Relaxed point defects in HgSe (P3221)

Each is one defect in a periodic cell, named by the atoms that it adds and removes. Nearby atoms may have rearranged, and its site needn't be the most stable one. Unless it was free, the lattice is the bulk crystal's, which may come from another functional.

Ag in place of one Hg atom (AgHg71Se72, charge -1), relaxed in r2SCAN+rVV10:
144
Lattice="6.4478 -11.1679 9.7935 -12.8956 0 9.7935 -8.5971 -14.8906 0" pbc="T T T"
Hg -4.959 -8.594 0.01
Hg -2.803 -4.868 0.019
Hg -0.656 -1.143 0.019
Se -6.52 -14.881 1.639
Se -4.366 -11.168 1.64
Se -2.204 -7.45 1.643
Se -4.334 -3.701 1.669
Se -0.056 -3.718 1.652
Hg -7.104 -17.441 3.29
Hg -9.216 -13.749 3.283
Hg -5.049 -13.693 3.345
Hg -7.123 -10.121 3.325
Hg -2.801 -10.034 3.273
Hg -4.943 -6.304 3.27
Hg -0.649 -6.297 3.278
Hg -2.757 -2.575 3.31
Se -5.336 -16.663 4.931
Se -9.584 -16.644 4.926
Se -11.784 -12.961 4.912
Se -3.172 -12.966 4.901
Se -7.465 -12.946 4.895
Se -1.025 -9.252 4.896
Se -9.635 -9.244 4.913
Se -5.334 -9.248 4.894
Se -7.487 -5.52 4.903
Se -3.177 -5.515 4.902
Se 1.127 -5.515 4.905
Se -5.338 -1.793 4.899
Hg -5.101 -18.604 6.549
Hg -15.85 -14.898 6.53
Hg -11.507 -14.896 6.536
Ag -6.992 -14.891 6.537
Hg -2.962 -14.891 6.543
Hg -13.691 -11.194 6.54
Hg -9.323 -11.24 6.472
Hg -5.099 -11.173 6.535
Hg -0.806 -11.178 6.535
Hg -11.546 -7.46 6.535
Hg -7.253 -7.458 6.525
Hg -2.953 -7.442 6.537
Hg 1.35 -7.44 6.545
Hg -9.402 -3.725 6.535
Hg -5.097 -3.713 6.544
Hg -9.322 -18.55 6.599
Se -9.585 -13.146 8.146
Se -5.335 -13.125 8.139
Se -5.331 -20.542 8.172
Se -11.791 -16.834 8.161
Se -7.462 -16.837 8.173
Se -3.164 -16.825 8.171
Se -18.23 -13.101 8.163
Se -13.934 -13.12 8.174
Se -1.02 -13.104 8.172
Se -16.077 -9.382 8.175
Se -11.767 -9.388 8.171
Se -7.471 -9.387 8.16
Se -3.173 -9.376 8.163
Se 1.119 -9.377 8.165
Se -13.926 -5.653 8.176
Se -9.628 -5.655 8.168
Se -5.337 -5.657 8.162
Se -1.038 -5.655 8.157
Se -11.787 -1.931 8.169
Se -7.493 -1.936 8.165
Hg -5.07 -16.128 9.724
Hg -4.954 -23.499 9.816
Hg -11.402 -19.768 9.801
Hg -2.807 -19.783 9.807
Hg -7.128 -19.701 9.76
Hg -0.669 -16.068 9.815
Hg -17.849 -16.035 9.811
Hg -13.559 -16.043 9.8
Hg -9.219 -16.049 9.794
Hg -7.112 -12.366 9.785
Hg -2.851 -12.358 9.769
Hg -15.703 -12.334 9.812
Hg -11.364 -12.331 9.76
Hg 1.492 -12.327 9.809
Hg -13.545 -8.608 9.802
Hg -9.255 -8.617 9.792
Hg -4.958 -8.61 9.795
Hg -0.657 -8.599 9.798
Hg -11.398 -4.873 9.807
Hg -7.105 -4.874 9.804
Se -6.514 -22.34 11.441
Se -2.229 -22.29 11.382
Se -12.963 -18.623 11.436
Se -4.372 -18.609 11.429
Se -0.064 -18.6 11.432
Se -15.123 -14.899 11.433
Se -10.809 -14.918 11.424
Se -6.52 -14.904 11.437
Se -2.227 -14.887 11.434
Se -12.937 -11.194 11.404
Se -8.657 -11.182 11.42
Se -4.371 -11.173 11.426
Se -0.068 -11.167 11.436
Se 4.241 -11.153 11.446
Se -10.807 -7.453 11.428
Se -6.512 -7.452 11.431
Se -2.214 -7.457 11.44
Se -8.667 -3.724 11.437
Se -8.677 -18.661 11.486
Hg -4.939 -13.764 13.047
Hg -11.391 -10.043 13.047
Hg -7.098 -24.906 13.06
Hg -13.546 -21.19 13.06
Hg -9.242 -21.177 13.059
Hg -4.948 -21.198 13.066
Hg -11.399 -17.456 13.058
Hg -7.1 -17.48 13.076
Hg -2.803 -17.47 13.055
Hg -15.738 -17.446 13.095
Hg -13.556 -13.751 13.059
Hg -9.246 -13.767 13.051
Hg -0.649 -13.753 13.054
Hg -7.094 -10.037 13.053
Hg -2.799 -10.028 13.051
Hg -9.249 -6.303 13.062
Se -9.635 -24.134 14.695
Se -16.068 -20.412 14.688
Se -11.771 -20.41 14.691
Se -7.477 -20.422 14.72
Se -13.918 -16.673 14.683
Se -9.633 -16.687 14.709
Se -5.333 -16.687 14.708
Se -11.781 -12.965 14.686
Se -7.489 -12.969 14.693
Se -3.192 -12.963 14.696
Se -9.632 -9.247 14.686
Se -5.334 -9.246 14.692
Hg -15.854 -22.332 16.33
Hg -11.551 -22.338 16.326
Hg -13.702 -18.594 16.322
Hg -9.402 -18.62 16.335
Hg -11.554 -14.883 16.333
Hg -7.256 -14.892 16.333
Hg -9.403 -11.171 16.324
Hg -5.108 -11.173 16.327
Se -13.923 -20.526 17.944
Se -11.77 -16.808 17.971
Se -9.629 -13.097 17.962
Se -7.489 -9.377 17.953
Hg -13.557 -23.481 19.584

Ag in place of one Hg atom (AgHg71Se72, atomic moments summing to 0.7 μB), relaxed in r2SCAN+rVV10:
144
Lattice="6.4478 -11.1679 9.7935 -12.8956 0 9.7935 -8.5971 -14.8906 0" pbc="T T T"
Hg -4.962 -8.598 0.007
Hg -2.805 -4.867 0.014
Hg -0.664 -1.141 0.006
Se -6.514 -14.886 1.628
Se -4.364 -11.174 1.635
Se -2.207 -7.455 1.636
Se -0.07 -3.722 1.638
Hg -7.142 -17.423 3.276
Hg -9.197 -13.744 3.273
Hg -4.999 -13.699 3.291
Hg -7.101 -10.087 3.302
Hg -2.799 -10.03 3.265
Hg -4.943 -6.299 3.275
Hg -0.649 -6.306 3.269
Hg -2.774 -2.547 3.298
Se -9.586 -16.653 4.93
Se -11.769 -12.962 4.904
Se -7.427 -12.964 4.893
Se -3.182 -12.958 4.909
Se -9.621 -9.248 4.901
Se -5.326 -9.241 4.9
Se -1.028 -9.247 4.897
Se -7.484 -5.514 4.911
Se -3.174 -5.518 4.913
Se 1.119 -5.516 4.902
Se -5.33 -1.792 4.907
Se -5.429 -16.618 4.971
Hg -5.095 -18.607 6.535
Hg -15.866 -14.894 6.528
Hg -11.522 -14.889 6.54
Ag -7.014 -14.884 6.54
Hg -2.972 -14.891 6.541
Hg -13.706 -11.181 6.529
Hg -9.338 -11.201 6.504
Hg -5.09 -11.171 6.538
Hg -0.811 -11.176 6.532
Hg -11.551 -7.454 6.537
Hg -2.952 -7.456 6.537
Hg -7.254 -7.448 6.538
Hg 1.352 -7.449 6.532
Hg -9.408 -3.718 6.543
Hg -5.099 -3.717 6.549
Hg -9.336 -18.585 6.57
Se -5.434 -13.164 8.093
Se -9.585 -13.129 8.145
Se -5.335 -20.545 8.167
Se -11.764 -16.819 8.174
Se -7.43 -16.811 8.176
Se -3.183 -16.829 8.164
Se -18.235 -13.101 8.155
Se -13.932 -13.109 8.158
Se -1.059 -13.104 8.166
Se -16.084 -9.381 8.166
Se -11.768 -9.388 8.164
Se -7.473 -9.38 8.169
Se -3.2 -9.392 8.166
Se 1.108 -9.381 8.161
Se -13.933 -5.655 8.169
Se -1.033 -5.65 8.173
Se -9.625 -5.648 8.178
Se -5.341 -5.643 8.19
Se -11.792 -1.928 8.163
Se -7.48 -1.932 8.165
Hg -4.958 -23.489 9.8
Hg -11.413 -19.771 9.808
Hg -2.812 -19.782 9.808
Hg -7.111 -19.722 9.782
Hg -5.007 -16.098 9.782
Hg -0.669 -16.057 9.814
Hg -17.852 -16.036 9.792
Hg -13.541 -16.039 9.806
Hg -9.19 -16.026 9.803
Hg -7.143 -12.365 9.798
Hg -15.702 -12.332 9.798
Hg -11.377 -12.343 9.769
Hg -2.814 -12.329 9.81
Hg 1.499 -12.315 9.81
Hg -13.546 -8.613 9.797
Hg -9.256 -8.612 9.801
Hg -4.977 -8.605 9.8
Hg -0.658 -8.598 9.8
Hg -11.407 -4.876 9.803
Hg -7.126 -4.877 9.829
Se -4.35 -26.038 11.444
Se -6.517 -22.336 11.432
Se -2.221 -22.319 11.41
Se -12.966 -18.612 11.448
Se -4.369 -18.614 11.439
Se -0.063 -18.608 11.437
Se -15.115 -14.894 11.432
Se -10.795 -14.899 11.423
Se -6.515 -14.892 11.444
Se -2.226 -14.887 11.441
Se -12.942 -11.19 11.408
Se -8.667 -11.171 11.438
Se -4.401 -11.183 11.413
Se -0.07 -11.164 11.432
Se -10.812 -7.453 11.432
Se -2.227 -7.455 11.431
Se -6.524 -7.446 11.444
Se -8.671 -18.632 11.462
Se 2.108 -14.872 11.455
Se -8.692 -3.71 11.461
Hg -11.398 -10.035 13.05
Hg -2.833 -10.022 13.044
Hg -7.104 -24.887 13.059
Hg -13.552 -21.192 13.067
Hg -9.259 -21.183 13.057
Hg -4.954 -21.196 13.069
Hg -15.713 -17.455 13.068
Hg -11.399 -17.457 13.066
Hg -7.108 -17.467 13.078
Hg -2.806 -17.466 13.071
Hg -13.559 -13.739 13.064
Hg -9.256 -13.744 13.065
Hg -4.959 -13.745 13.075
Hg -0.654 -13.74 13.066
Hg -7.111 -10.024 13.069
Hg -9.263 -6.304 13.071
Se -9.653 -24.138 14.681
Se -16.092 -20.389 14.696
Se -11.784 -20.404 14.695
Se -7.486 -20.415 14.699
Se -13.953 -16.671 14.701
Se -9.639 -16.678 14.709
Se -5.333 -16.684 14.708
Se -11.79 -12.958 14.7
Se -7.491 -12.958 14.703
Se -3.191 -12.953 14.704
Se -9.635 -9.24 14.687
Se -5.336 -9.237 14.69
Hg -15.859 -22.327 16.323
Hg -11.566 -22.339 16.32
Hg -13.714 -18.607 16.327
Hg -9.412 -18.617 16.332
Hg -11.564 -14.886 16.333
Hg -7.256 -14.89 16.336
Hg -9.405 -11.17 16.32
Hg -5.117 -11.168 16.324
Se -7.492 -9.373 17.944
Se -13.933 -20.542 17.951
Se -11.787 -16.815 17.963
Se -9.64 -13.096 17.955
Hg -13.563 -23.491 19.581
